Relaxed structures: CaRuGa2

Films of CaRuGa2 were cut with (001), (010) or (100) faces. Each has the bulk's composition, and bare surfaces. Indices refer to the conventional cell of the ordered crystal (Pnma). The in-plane lattice was held at the bulk's, and all atoms relaxed.

The (001) surface of CaRuGa2 (Pnma), 8.8 Å film, relaxed in r2SCAN:
24
Lattice="7.3743 0 0 0 6.804 0 0 0 20.7174" pbc="T T F"
Ca 3.642 1.701 6.649
Ru 6.554 5.103 6.715
Ga 1.237 3.782 6.919
Ga 1.237 6.424 6.919
Ga 6.342 0.41 7.955
Ga 6.342 2.992 7.955
Ca 4.071 5.103 8.047
Ru 1.284 1.701 8.255
Ru 4.643 1.701 9.344
Ca 0.221 5.103 9.775
Ga 2.543 0.288 9.856
Ga 2.543 3.114 9.856
Ca 7.153 1.701 10.942
Ga 4.831 3.69 10.862
Ga 4.831 6.516 10.862
Ru 2.732 5.103 11.373
Ru 6.09 5.103 12.463
Ca 3.303 1.701 12.67
Ga 1.033 3.812 12.763
Ga 1.033 6.394 12.763
Ga 6.137 0.38 13.799
Ga 6.137 3.022 13.799
Ru 0.82 1.701 14.002
Ca 3.733 5.103 14.069

The (001) surface of CaRuGa2 (Pnma), 8.8 Å film, relaxed in PBEsol:
24
Lattice="7.3452 0 0 0 6.8286 0 0 0 20.7174" pbc="T T F"
Ca 3.62 1.707 6.706
Ru 6.547 5.121 6.798
Ga 1.27 3.811 6.995
Ga 1.27 6.432 6.995
Ga 6.316 0.413 8.008
Ga 6.316 3.001 8.008
Ca 4.076 5.121 8.086
Ru 1.264 1.707 8.281
Ru 4.597 1.707 9.353
Ca 0.224 5.121 9.787
Ga 2.518 0.277 9.859
Ga 2.518 3.137 9.859
Ca 7.122 1.707 10.93
Ga 4.827 3.692 10.858
Ga 4.827 6.551 10.858
Ru 2.748 5.121 11.364
Ru 6.081 5.121 12.436
Ca 3.269 1.707 12.631
Ga 1.029 3.827 12.709
Ga 1.029 6.415 12.709
Ga 6.075 0.397 13.722
Ga 6.075 3.017 13.722
Ru 0.798 1.707 13.919
Ca 3.726 5.121 14.012

The (010) surface of CaRuGa2 (Pnma), 10.2 Å film, relaxed in r2SCAN:
24
Lattice="5.9962 0 0 0 7.3743 0 0 0 22.5331" pbc="T T F"
Ga 2.117 1.022 6.608
Ga 0.881 4.709 6.608
Ca 5.25 0.244 7.637
Ca 3.745 3.931 7.637
Ru 0.974 2.707 7.948
Ru 2.024 6.394 7.948
Ga 2.507 1.216 9.255
Ga 0.491 4.904 9.255
Ga 5.427 2.546 9.887
Ga 3.567 6.233 9.887
Ru 3.962 1.055 11.267
Ca 2.334 3.474 11.267
Ru 5.033 4.742 11.267
Ca 0.664 7.161 11.267
Ga 5.427 2.546 12.646
Ga 3.567 6.233 12.646
Ga 2.507 1.216 13.278
Ga 0.491 4.904 13.278
Ru 0.974 2.707 14.585
Ru 2.024 6.394 14.585
Ca 5.25 0.244 14.896
Ca 3.745 3.931 14.896
Ga 2.117 1.022 15.926
Ga 0.881 4.709 15.926

The (010) surface of CaRuGa2 (Pnma), 10.2 Å film, relaxed in PBEsol:
24
Lattice="5.8849 0 0 0 7.3452 0 0 0 22.5331" pbc="T T F"
Ga 2.063 1.049 6.561
Ga 0.88 4.722 6.561
Ca 5.142 0.242 7.669
Ca 3.685 3.915 7.669
Ru 0.93 2.723 7.916
Ru 2.012 6.396 7.916
Ga 2.413 1.216 9.247
Ga 0.53 4.889 9.247
Ga 5.324 2.503 9.889
Ga 3.503 6.176 9.889
Ru 3.857 1.016 11.267
Ca 2.295 3.436 11.267
Ru 4.971 4.688 11.267
Ca 0.648 7.109 11.267
Ga 5.324 2.503 12.644
Ga 3.503 6.176 12.644
Ga 2.413 1.216 13.286
Ga 0.53 4.889 13.286
Ru 0.93 2.723 14.617
Ru 2.012 6.396 14.617
Ca 5.142 0.242 14.864
Ca 3.685 3.915 14.864
Ga 2.063 1.049 15.972
Ga 0.88 4.722 15.972
